Relaxed point defects in Al8O4CN4 (P1)

Each is one defect in a periodic cell, named by the atoms that it adds and removes. Nearby atoms may have rearranged, and its site needn't be the most stable one. Unless it was free, the lattice is the bulk crystal's, which may come from another functional.

One interstitial He atom (Al8CHeN4O4), relaxed in r2SCAN with the lattice free:
18
Lattice="2.7047 4.6822 0.0097 -2.7044 4.682 0.0089 -1.8029 0.0143 7.5676" pbc="T T T"
Al -0.044 3.045 0.049
Al -0.058 6.164 0.058
C -0.042 3.043 1.939
N -0.047 6.172 1.929
O -2.736 4.608 2.332
Al -0.955 1.485 2.589
Al -0.925 4.609 2.601
Al -0.948 7.729 2.607
N -0.986 1.461 4.513
N -0.91 4.626 4.523
N -0.943 7.732 4.53
Al -0.056 3.021 5.031
Al -2.724 4.61 5.046
Al -0.058 6.185 5.109
O -0.248 2.694 6.844
O -2.345 4.627 6.857
O -0.26 6.519 6.896
He -1.849 9.281 7.567
